Relaxed structures from a DFT study of these cases:
- Br in place of one Si atom in the top plane of the Si-terminated tetragonal WSi2(112) surface
- Br in place of one Si atom 0.5 Å below the Si-terminated tetragonal WSi2(112) surface
- Br in place of one Si atom 2.5 Å below the Si-terminated tetragonal WSi2(112) surface
- Br in place of one Si atom 4.4 Å below the Si-terminated tetragonal WSi2(112) surface

They can include metastable forms, forms that only their symmetry keeps from distorting, and reference structures, such as a clean host or a free molecule. Many lattices were held, and may come from another functional. Learned potentials proposed many of the starting structures, and made any amorphous part.

A slab (1 Br, 47 Si and 20 W atoms), relaxed in rev-vdW-DF2 with the first 20 atoms held:
68
Lattice="9.1245 0 0 -4.5622 9.0855 0 0 0 24" pbc="T T F"
Si 2.281 3.577 5.5
Si 6.843 3.577 5.5
Si -2.281 8.12 5.5
Si 2.281 8.12 5.5
Si 0 2.423 6.17
Si 4.562 2.423 6.17
Si 0 6.966 6.17
Si 4.562 6.966 6.17
W 2.281 1.302 6.821
W 6.843 1.302 6.821
W -2.281 5.844 6.821
W 2.281 5.844 6.821
Si 0 0.18 7.473
Si 4.562 0.18 7.473
Si 0 4.723 7.473
Si 4.562 4.723 7.473
Si 2.281 3.569 8.143
Si 6.843 3.569 8.143
Si -2.281 8.111 8.143
Si 2.281 8.111 8.143
W -0.006 2.438 8.812
W 4.567 2.439 8.815
W 0 6.978 8.808
W 4.562 6.976 8.807
Si 2.281 1.299 9.418
Si 6.842 1.302 9.422
Si -2.282 5.84 9.418
Si 2.28 5.841 9.415
Si 0 0.155 10.112
Si 4.565 0.156 10.113
Si 0 4.698 10.116
Si 4.565 4.698 10.114
W 2.278 3.559 10.75
W -2.281 8.112 10.745
W 6.845 3.562 10.796
W 2.282 8.114 10.754
Si -0.006 2.446 11.475
Si 4.568 2.446 11.484
Si -0.005 6.987 11.461
Si 4.565 6.982 11.455
Si 2.285 1.283 12.091
Si 6.843 1.304 12.112
Si -2.278 5.827 12.091
Si 2.278 5.837 12.081
W 0.001 0.158 12.732
W 4.57 0.159 12.733
W 0.014 4.712 12.716
W 4.546 4.713 12.704
Si 2.313 3.532 13.321
Si -2.279 8.075 13.331
Si 2.277 8.09 13.337
Si 6.82 3.562 13.485
Si -0.027 2.458 14.232
Si 0.022 6.962 14.219
Si 4.552 6.96 14.226
Si 4.563 2.484 14.34
W 2.281 1.247 14.645
W 2.285 5.783 14.638
W -2.286 5.857 14.627
W 6.853 1.221 14.705
Si 0.028 0.168 15.321
Si 4.568 0.169 15.316
Si -0.125 4.719 15.395
Si 4.631 4.713 15.387
Si 1.985 3.478 15.766
Si -2.218 8.027 15.825
Si 2.376 7.956 15.81
Br 6.903 2.353 17.022

A slab (1 Br, 47 Si and 20 W atoms), relaxed in rev-vdW-DF2 with the first 20 atoms held:
68
Lattice="9.1245 0 0 -4.5622 9.0855 0 0 0 24" pbc="T T F"
Si 2.281 3.577 5.5
Si 6.843 3.577 5.5
Si -2.281 8.12 5.5
Si 2.281 8.12 5.5
Si 0 2.423 6.17
Si 4.562 2.423 6.17
Si 0 6.966 6.17
Si 4.562 6.966 6.17
W 2.281 1.302 6.821
W 6.843 1.302 6.821
W -2.281 5.844 6.821
W 2.281 5.844 6.821
Si 0 0.18 7.473
Si 4.562 0.18 7.473
Si 0 4.723 7.473
Si 4.562 4.723 7.473
Si 2.281 3.569 8.143
Si 6.843 3.569 8.143
Si -2.281 8.111 8.143
Si 2.281 8.111 8.143
W -0.002 2.436 8.811
W 4.563 2.437 8.811
W 0.001 6.981 8.812
W 4.562 6.984 8.81
Si 2.279 1.3 9.419
Si 6.845 1.299 9.421
Si -2.281 5.842 9.415
Si 2.28 5.843 9.416
Si -0.001 0.164 10.142
Si 4.565 0.153 10.11
Si 0 4.694 10.111
Si 4.563 4.698 10.106
W 2.287 3.571 10.755
W 6.837 3.569 10.757
W -2.274 8.11 10.762
W 2.273 8.11 10.777
Si 4.557 6.989 11.436
Si 0.003 2.44 11.467
Si 4.563 2.44 11.452
Si 0.003 6.991 11.452
Si 2.283 1.295 12.091
Si 6.844 1.294 12.094
Si -2.286 5.835 12.085
Si 2.272 5.848 12.096
W -0.001 0.166 12.721
W -0.005 4.7 12.733
W 4.553 4.715 12.724
W 4.572 0.168 12.756
Si 2.278 3.537 13.328
Si 6.861 3.54 13.335
Si -2.295 8.121 13.344
Si 2.331 8.122 13.429
Si -0.046 6.973 14.135
Si 4.53 6.956 14.102
Si -0.015 2.361 14.233
Si 4.549 2.463 14.206
W 2.353 1.248 14.655
W 6.8 1.281 14.666
W -2.301 5.833 14.656
W 2.253 5.777 14.654
Si -0.078 4.733 15.33
Si 4.48 4.772 15.346
Si 4.546 0.237 15.403
Si 1.977 3.44 15.796
Si 6.506 3.519 15.799
Si -2.531 8.095 15.759
Si 1.773 7.862 15.89
Br 8.001 0.243 16.859

A slab (1 Br, 47 Si and 20 W atoms), relaxed in rev-vdW-DF2 with the first 20 atoms held:
68
Lattice="9.1245 0 0 -4.5622 9.0855 0 0 0 24" pbc="T T F"
Si 2.281 3.577 5.5
Si 6.843 3.577 5.5
Si -2.281 8.12 5.5
Si 2.281 8.12 5.5
Si 0 2.423 6.17
Si 4.562 2.423 6.17
Si 0 6.966 6.17
Si 4.562 6.966 6.17
W 2.281 1.302 6.821
W 6.843 1.302 6.821
W -2.281 5.844 6.821
W 2.281 5.844 6.821
Si 0 0.18 7.473
Si 4.562 0.18 7.473
Si 0 4.723 7.473
Si 4.562 4.723 7.473
Si 2.281 3.569 8.143
Si 6.843 3.569 8.143
Si -2.281 8.111 8.143
Si 2.281 8.111 8.143
W -0.001 2.437 8.813
W 4.562 2.437 8.809
W 0 6.979 8.815
W 4.561 6.984 8.81
Si 2.278 1.299 9.417
Si 6.844 1.299 9.419
Si -2.282 5.839 9.418
Si 2.279 5.839 9.417
Si 0.001 0.166 10.144
Si 4.564 0.153 10.11
Si 0.002 4.69 10.117
Si 4.562 4.696 10.112
W 2.289 3.568 10.751
W 6.836 3.569 10.753
W -2.282 8.104 10.76
W 2.282 8.104 10.756
Si 4.563 6.984 11.443
Si 0 2.445 11.491
Si 4.56 2.435 11.46
Si -0.003 6.983 11.471
Si 2.278 1.292 12.086
Si 6.848 1.295 12.09
Si -2.27 5.834 12.108
Si 2.272 5.836 12.1
W -0.005 0.159 12.73
W 4.567 0.158 12.708
W 0.001 4.688 12.746
W 4.564 4.711 12.732
Si 2.271 3.539 13.334
Si 6.849 3.537 13.332
Si -2.257 8.099 13.349
Si 2.263 8.108 13.343
Si 4.565 6.96 14.107
Si 0.015 2.327 14.298
Si 4.56 2.449 14.286
Si 0 7.028 14.345
W 6.774 1.249 14.643
W 2.35 1.259 14.616
W 2.295 5.819 14.645
W -2.285 5.809 14.666
Si 0.041 4.718 15.328
Si 4.554 4.726 15.342
Si 4.554 0.163 15.36
Si -2.544 8.12 15.749
Si 6.888 3.47 15.787
Si 2.516 8.087 15.753
Si 2.354 3.448 15.933
Br 2.377 3.497 18.212

A slab (1 Br, 47 Si and 20 W atoms), relaxed in rev-vdW-DF2 with the first 20 atoms held:
68
Lattice="9.1245 0 0 -4.5622 9.0855 0 0 0 24" pbc="T T F"
Si 2.281 3.577 5.5
Si 6.843 3.577 5.5
Si -2.281 8.12 5.5
Si 2.281 8.12 5.5
Si 0 2.423 6.17
Si 4.562 2.423 6.17
Si 0 6.966 6.17
Si 4.562 6.966 6.17
W 2.281 1.302 6.821
W 6.843 1.302 6.821
W -2.281 5.844 6.821
W 2.281 5.844 6.821
Si 0 0.18 7.473
Si 4.562 0.18 7.473
Si 0 4.723 7.473
Si 4.562 4.723 7.473
Si 2.281 3.569 8.143
Si 6.843 3.569 8.143
Si -2.281 8.111 8.143
Si 2.281 8.111 8.143
W -0.002 2.441 8.826
W 4.565 2.441 8.826
W 0.001 6.984 8.828
W 4.562 6.984 8.828
Si 2.28 1.307 9.421
Si 6.842 1.301 9.41
Si -2.28 5.847 9.411
Si 2.28 5.839 9.418
Si 0.005 0.157 10.114
Si 4.558 0.156 10.114
Si 0.005 4.702 10.104
Si 4.557 4.702 10.1
W 2.282 3.576 10.781
W 6.843 3.575 10.761
W -2.282 8.126 10.776
W 2.28 8.103 10.774
Si 0.014 2.446 11.459
Si 4.55 2.443 11.456
Si 0.013 6.991 11.472
Si 4.549 6.994 11.47
Si 6.844 1.208 12.04
Si 2.284 1.297 12.119
Si 2.282 5.831 12.108
Si -2.282 5.912 12.058
W -0.003 4.699 12.75
W 4.564 4.696 12.745
W -0.003 0.171 12.76
W 4.57 0.166 12.755
Si 2.278 3.544 13.383
Br 6.845 3.544 13.434
Si -2.283 8.101 13.383
Si 2.278 8.074 13.384
Si 0.003 7.006 14.273
Si 4.559 7.008 14.266
Si 0.05 2.405 14.393
Si 4.499 2.41 14.36
W -2.283 5.834 14.65
W 2.285 1.239 14.699
W 6.836 1.219 14.675
W 2.286 5.789 14.678
Si -0.016 0.127 15.385
Si 4.558 0.128 15.381
Si -0.045 4.716 15.405
Si 4.564 4.73 15.399
Si 2.169 3.471 15.936
Si -2.319 8.008 15.945
Si 2.239 8.028 15.933
Si 6.551 3.409 16.247

A slab (1 Br, 47 Si and 20 W atoms), relaxed in rev-vdW-DF2 with the first 20 atoms held:
68
Lattice="9.1245 0 0 -4.5622 9.0855 0 0 0 24" pbc="T T F"
Si 2.281 3.577 5.5
Si 6.843 3.577 5.5
Si -2.281 8.12 5.5
Si 2.281 8.12 5.5
Si 0 2.423 6.17
Si 4.562 2.423 6.17
Si 0 6.966 6.17
Si 4.562 6.966 6.17
W 2.281 1.302 6.821
W 6.843 1.302 6.821
W -2.281 5.844 6.821
W 2.281 5.844 6.821
Si 0 0.18 7.473
Si 4.562 0.18 7.473
Si 0 4.723 7.473
Si 4.562 4.723 7.473
Si 2.281 3.569 8.143
Si 6.843 3.569 8.143
Si -2.281 8.111 8.143
Si 2.281 8.111 8.143
W -0.002 2.441 8.826
W 4.565 2.441 8.825
W 0.001 6.983 8.828
W 4.562 6.984 8.828
Si 2.281 1.307 9.421
Si 6.843 1.301 9.41
Si -2.281 5.847 9.411
Si 2.281 5.839 9.418
Si 0.006 0.157 10.114
Si 4.558 0.157 10.114
Si 0.006 4.702 10.102
Si 4.558 4.701 10.102
W 2.282 3.576 10.781
W 6.844 3.575 10.762
W -2.281 8.126 10.776
W 2.281 8.102 10.774
Si 0.014 2.443 11.456
Si 4.549 2.444 11.456
Si 0.013 6.993 11.471
Si 4.549 6.993 11.47
Si 6.845 1.208 12.042
Si 2.282 1.296 12.119
Si 2.282 5.831 12.109
Si -2.281 5.913 12.058
W -0.003 4.696 12.747
W 4.566 4.698 12.748
W -0.003 0.166 12.757
W 4.568 0.167 12.756
Si 2.282 3.545 13.382
Br 6.844 3.543 13.43
Si -2.281 8.102 13.382
Si 2.281 8.075 13.387
Si 0.006 7.008 14.273
Si 4.558 7.004 14.271
Si 0.059 2.407 14.377
Si 4.506 2.407 14.374
W 2.282 1.24 14.7
W 6.843 1.223 14.675
W -2.28 5.835 14.651
W 2.282 5.79 14.679
Si -0.011 0.127 15.382
Si 4.566 0.129 15.385
Si -0.028 4.713 15.4
Si 4.59 4.712 15.4
Si 2.278 3.473 15.937
Si -2.297 8.009 15.944
Si 2.254 8.032 15.937
Si 6.837 3.447 16.24

A slab (1 Br, 47 Si and 20 W atoms), relaxed in rev-vdW-DF2 with the first 20 atoms held:
68
Lattice="9.1245 0 0 -4.5622 9.0855 0 0 0 24" pbc="T T F"
Si 2.281 3.577 5.5
Si 6.843 3.577 5.5
Si -2.281 8.12 5.5
Si 2.281 8.12 5.5
Si 0 2.423 6.17
Si 4.562 2.423 6.17
Si 0 6.966 6.17
Si 4.562 6.966 6.17
W 2.281 1.302 6.821
W 6.843 1.302 6.821
W -2.281 5.844 6.821
W 2.281 5.844 6.821
Si 0 0.18 7.473
Si 4.562 0.18 7.473
Si 0 4.723 7.473
Si 4.562 4.723 7.473
Si 2.281 3.569 8.143
Si 6.843 3.569 8.143
Si -2.281 8.111 8.143
Si 2.281 8.111 8.143
W 0.004 2.44 8.824
W 4.56 2.44 8.819
W 0.003 6.985 8.82
W 4.56 6.986 8.822
Si 2.28 1.308 9.42
Si 6.845 1.299 9.406
Si -2.279 5.845 9.406
Si 2.28 5.839 9.416
Si 0.007 0.16 10.112
Si 4.559 0.155 10.116
Si 0.001 4.702 10.108
Si 4.562 4.704 10.103
W 6.846 3.575 10.74
W 2.282 3.578 10.778
W -2.275 8.123 10.77
W 2.274 8.108 10.777
Si 4.569 2.45 11.428
Si 0 2.458 11.471
Si 0.011 6.983 11.46
Si 4.552 6.996 11.462
Si 6.863 1.23 12.044
Si 2.267 1.294 12.102
Si 2.287 5.832 12.105
Si -2.285 5.893 12.056
W 0.004 0.164 12.749
W 4.566 4.69 12.742
W 4.569 0.18 12.784
W -0.006 4.716 12.751
Si 2.241 3.55 13.379
Si -2.279 8.092 13.374
Si 2.284 8.069 13.381
Br 6.858 3.55 13.59
Si 4.427 2.409 14.086
Si 4.554 7.017 14.241
Si 0.016 6.996 14.259
Si 0.039 2.418 14.439
W -2.284 5.869 14.633
W 2.276 1.246 14.688
W 6.813 1.177 14.67
W 2.308 5.766 14.675
Si -0.032 0.141 15.38
Si 4.519 0.125 15.426
Si -0.054 4.76 15.45
Si 4.61 4.752 15.431
Si 2.114 3.49 15.931
Si -2.387 8.017 15.93
Si 2.23 7.988 15.917
Si 5.339 2.472 16.374

A slab (1 Br, 47 Si and 20 W atoms), relaxed in rev-vdW-DF2 with the first 20 atoms held:
68
Lattice="9.1245 0 0 -4.5622 9.0855 0 0 0 24" pbc="T T F"
Si 2.281 3.577 5.5
Si 6.843 3.577 5.5
Si -2.281 8.12 5.5
Si 2.281 8.12 5.5
Si 0 2.423 6.17
Si 4.562 2.423 6.17
Si 0 6.966 6.17
Si 4.562 6.966 6.17
W 2.281 1.302 6.821
W 6.843 1.302 6.821
W -2.281 5.844 6.821
W 2.281 5.844 6.821
Si 0 0.18 7.473
Si 4.562 0.18 7.473
Si 0 4.723 7.473
Si 4.562 4.723 7.473
Si 2.281 3.569 8.143
Si 6.843 3.569 8.143
Si -2.281 8.111 8.143
Si 2.281 8.111 8.143
W 0.001 2.446 8.832
W 4.563 2.449 8.825
W 0 6.973 8.82
W 4.562 6.988 8.834
Si 2.271 1.301 9.425
Si 6.853 1.302 9.425
Si -2.273 5.85 9.426
Si 2.272 5.849 9.426
Si 0.001 0.148 10.118
Si 4.563 0.066 10.057
Si 0 4.701 10.114
Si 4.565 4.765 10.069
W 2.267 3.575 10.783
W 6.86 3.578 10.782
W -2.276 8.118 10.791
W 2.277 8.117 10.791
Si 0.001 2.447 11.484
Br 4.561 2.423 11.55
Si 0.001 6.98 11.495
Si 4.563 6.982 11.496
Si -2.278 5.836 12.122
Si 2.282 5.835 12.121
Si 2.176 1.251 12.157
Si 6.952 1.251 12.158
W 0.002 4.686 12.742
W 4.564 4.676 12.744
W 0.002 0.123 12.76
W 4.565 0.112 12.76
Si 2.271 3.555 13.417
Si 6.857 3.554 13.416
Si -2.271 8.074 13.404
Si 2.275 8.074 13.405
Si 0.002 2.465 14.305
Si 0.001 6.992 14.263
Si 4.562 7.037 14.336
Si 4.564 2.495 14.562
W 2.292 1.256 14.693
W 6.836 1.257 14.692
W -2.283 5.799 14.685
W 2.288 5.8 14.685
Si 4.559 0.135 15.372
Si -0.005 0.178 15.396
Si 0 4.721 15.371
Si 4.562 4.75 15.388
Si 2.204 3.484 15.974
Si 6.891 3.487 15.974
Si -2.289 8.021 15.957
Si 2.211 8.021 15.96
